Relaxed crystal structures

Y5Nb2O12 (C2/m), relaxed in r2SCAN+rVV10:
{"group": "C2/m", "cell": {"a": 12.293, "b": 5.865, "c": 7.369, "beta": 107.59}, "sites": [["Y", "2a", 0, 0, 0], ["Y", "4i", 0.3021, 0, 0.1371], ["Y", "4i", 0.3095, 0, 0.6753], ["Nb", "4h", 0, 0.2372, 0.5], ["O", "4i", 0.0007, 0, 0.3041], ["O", "4i", 0.4994, 0, 0.6914], ["O", "8j", 0.1539, 0.2509, 0.0738], ["O", "8j", 0.1655, 0.2655, 0.5846]]}

Gd3YO6 (R-3), relaxed in r2SCAN+rVV10:
{"group": "R-3", "cell": {"a": 9.7, "c": 11.368}, "sites": [["Gd", "18f", 0.0387, 0.2658, 0.2095], ["Y", "3a", 0, 0, 0], ["Y", "3b", 0, 0, 0.5], ["O", "18f", 0.0279, 0.1869, 0.8718], ["O", "18f", 0.0262, 0.2166, 0.4036]]}

Gd3YO6 (Ia-3), relaxed in r2SCAN+rVV10:
{"group": "Ia-3", "cell": {"a": 10.721}, "sites": [["Y", "8b", 0.25, 0.25, 0.25], ["Gd", "24d", 0.968, 0, 0.25], ["O", "48e", 0.3896, 0.1524, 0.3786]]}

MnNb2O6 (Pbcn), relaxed in r2SCAN+rVV10:
{"group": "Pbcn", "cell": {"a": 14.349, "b": 5.737, "c": 5.057}, "sites": [["Mn", "4c", 0, 0.1754, 0.25], ["Nb", "8d", 0.1614, 0.3176, 0.7564], ["O", "8d", 0.0809, 0.1148, 0.9081], ["O", "8d", 0.097, 0.3988, 0.4361], ["O", "8d", 0.2442, 0.3751, 0.0847]]}
